Relaxed surfaces of Tm5Pb3Ge (C2/m)

Miller indices refer to the conventional cell with roughly a = 8.1 Å, b = 15.2 Å, c = 8.1 Å, beta = 91.5°. A slab's termination, or an adsorbate's site, needn't be the most stable one. Unless it was free, the lattice is the bulk crystal's, which may come from another functional.

A (010) slab (4 Ge, 12 Pb and 20 Tm atoms), relaxed in r2SCAN:
36
Lattice="7.9839 0 0 -0.2267 8.0295 0 0 0 29.1476" pbc="T T F"
Pb 0 0 7.644
Pb 3.879 4.015 7.636
Tm 2.653 1.316 8.798
Tm 6.431 2.524 8.784
Tm 1.326 5.505 8.784
Tm 5.104 6.714 8.798
Tm 0 0 10.801
Ge 5.045 1.085 10.79
Pb 1.011 2.917 10.795
Tm 3.879 4.015 10.789
Pb 6.746 5.113 10.795
Ge 2.713 6.945 10.79
Tm 2.711 1.236 12.748
Tm 5.047 6.794 12.748
Tm 6.508 2.577 12.803
Tm 1.249 5.453 12.803
Pb 0 0 13.934
Pb 3.879 4.015 13.915
Pb 3.992 0 15.233
Pb -0.113 4.015 15.213
Tm 1.362 1.438 16.345
Tm 6.395 6.591 16.345
Tm 5.16 2.779 16.4
Tm 2.597 5.251 16.4
Tm -0.113 4.015 18.347
Tm 3.992 0 18.359
Pb 6.86 1.098 18.353
Ge 2.826 2.93 18.358
Ge 4.931 5.1 18.358
Pb 0.897 6.931 18.353
Tm 5.218 2.699 20.35
Tm 2.54 5.331 20.35
Tm 1.439 1.491 20.363
Tm 6.318 6.539 20.363
Pb 3.992 0 21.512
Pb -0.113 4.015 21.504

A (110) slab (8 Ge, 24 Pb and 40 Tm atoms), relaxed in r2SCAN:
72
Lattice="8.5658 0 0 0.2113 15.9663 0 0 0 29.4856" pbc="T T F"
Tm 2.125 12.226 7.83
Tm 4.531 6.766 8.246
Pb 2.728 1.112 8.332
Tm 5.121 14.622 8.295
Pb 2.65 9.292 8.379
Pb 7.313 5.152 8.521
Pb 7.81 12.545 8.729
Tm 4.92 3.06 9.31
Tm 5.19 10.896 9.3
Pb 6.726 0.577 9.726
Pb 6.732 8.186 9.72
Tm 1.062 15.021 9.731
Tm 0.988 6.952 9.771
Ge 3.471 13.304 10.147
Ge 3.29 5.387 10.285
Tm 1.488 2.948 10.731
Tm 1.564 10.894 10.893
Tm 3.81 0.284 11.201
Tm 3.855 8.23 11.24
Tm 6.426 13.479 11.41
Tm 6.151 5.421 11.467
Ge 4.316 3.073 12.241
Ge 4.491 11.057 12.202
Pb 1.013 0.203 12.616
Tm 6.797 1.611 12.637
Tm 6.911 9.549 12.595
Pb 1.121 8.214 12.668
Tm 2.825 13.421 13.138
Pb 8.483 4.137 13.228
Tm 2.662 5.438 13.154
Pb 8.624 12.138 13.278
Pb 5.327 15.1 13.736
Pb 5.178 7.119 13.777
Tm 3.174 1.67 14.441
Tm 3.33 9.678 14.464
Tm 5.845 12.244 14.733
Tm 5.666 4.253 14.753
Tm 8.181 6.819 15.022
Tm 8.337 14.826 15.044
Pb 6.183 1.397 15.749
Pb 6.333 9.378 15.708
Pb 2.886 4.359 16.207
Tm 0.12 3.076 16.348
Tm 0.283 11.059 16.332
Pb 3.027 12.36 16.258
Pb 1.824 8.283 16.818
Tm 4.713 14.886 16.849
Pb 1.72 0.328 16.87
Tm 4.599 6.948 16.89
Ge 7.194 13.424 17.245
Ge 7.02 5.439 17.283
Tm 5.36 11.076 18.019
Tm 5.084 3.018 18.076
Tm 7.655 8.267 18.246
Tm 7.489 0.246 18.284
Tm 1.381 5.603 18.593
Tm 1.457 13.549 18.755
Ge 8.22 11.11 19.201
Ge 8.039 3.193 19.339
Tm 1.957 9.545 19.715
Tm 1.883 1.476 19.755
Pb 4.778 8.311 19.765
Pb 4.784 15.919 19.76
Tm 6.32 5.601 20.185
Tm 6.591 13.437 20.175
Pb 3.7 3.952 20.757
Pb 4.198 11.345 20.965
Pb 0.295 7.205 21.106
Tm 6.389 1.875 21.191
Tm 6.979 9.73 21.24
Pb 0.217 15.385 21.153
Tm 0.82 4.271 21.656

A (31-1) slab (10 Ge, 30 Pb and 50 Tm atoms), relaxed in r2SCAN:
90
Lattice="11.6321 0 0 4.4401 16.5226 0 0 0 26.7918" pbc="T T F"
Pb 7.825 8.967 7.739
Pb 5.465 0.677 7.766
Tm 2.043 5.156 7.897
Tm 10.744 7.953 7.961
Pb 10.181 0.843 8.194
Pb 5.267 4.808 8.178
Tm 7.719 2.831 8.296
Tm 4.985 7.823 8.329
Ge 6.268 14.136 8.299
Tm 9.864 11.153 8.43
Pb 9.975 5.051 8.508
Tm 13.166 10.629 8.529
Pb 11.851 13.493 8.532
Tm 15.001 14.245 8.528
Ge 2.108 7.712 8.874
Tm 6.092 11.334 8.936
Tm 1.59 0.439 8.997
Tm 8.925 14.759 9.3
Tm 12.108 16.321 9.999
Tm 4.715 2.498 10.19
Pb 1.622 3.421 10.251
Ge 11.339 9.415 10.445
Pb 3.493 11.896 10.491
Tm 7.252 5.475 10.606
Tm 3.676 5.814 10.785
Tm 11.701 6.34 10.788
Tm 10.309 2.798 10.883
Pb 8.215 12.206 10.938
Tm 8.576 9.035 10.974
Pb 15.155 16.159 10.995
Tm 5.829 14.126 11.129
Ge 7.541 2.41 11.314
Pb 5.605 8.303 11.26
Tm 2.582 9.183 11.478
Pb 3.291 0.096 11.565
Tm 11.38 12.021 11.584
Ge 5.212 4.121 12.727
Pb 9.161 6.57 12.795
Pb 11.408 14.855 12.77
Tm 5.701 10.982 12.852
Tm 14.421 13.757 12.967
Pb 1.903 6.768 13.197
Tm 5.595 1.111 13.251
Tm 2.389 3.53 13.259
Tm 9.014 0.594 13.396
Tm 11.234 8.855 13.396
Tm 0.801 0.077 13.541
Tm 8.447 14.181 13.533
Pb 8.933 10.943 13.595
Tm 8.047 3.954 13.824
Tm 5.135 6.728 13.939
Pb 11.06 2.856 14.022
Pb 13.308 11.141 13.997
Ge 5.624 13.59 14.065
Pb 3.105 1.092 15.227
Tm 11.089 5.689 15.208
Tm 8.254 8.528 15.314
Pb 5.232 9.407 15.532
Ge 14.928 15.3 15.478
Tm 5.008 3.584 15.663
Pb 7.313 1.551 15.797
Tm 13.892 8.676 15.817
Pb 2.621 5.504 15.854
Tm 12.159 14.913 15.909
Tm 10.767 11.371 16.004
Tm 7.161 11.897 16.007
Tm 3.584 12.236 16.186
Pb 7.344 5.814 16.301
Ge 11.129 8.296 16.347
Pb 9.214 14.29 16.541
Tm 6.121 15.213 16.602
Tm 10.36 1.39 16.793
Tm 1.911 2.951 17.492
Tm 4.806 0.749 17.795
Tm 4.744 6.376 17.855
Ge 8.728 9.999 17.918
Tm 7.467 3.465 18.264
Pb 10.617 4.218 18.259
Tm 9.302 7.082 18.263
Pb 12.494 12.659 18.284
Tm 12.605 6.558 18.362
Ge 4.568 3.574 18.493
Tm 5.851 9.888 18.463
Tm 14.749 14.88 18.496
Pb 7.847 0.345 18.597
Pb 5.569 12.903 18.614
Tm 11.724 9.758 18.831
Tm 8.793 12.554 18.895
Pb 0.931 0.511 19.025
Pb 3.011 8.743 19.053
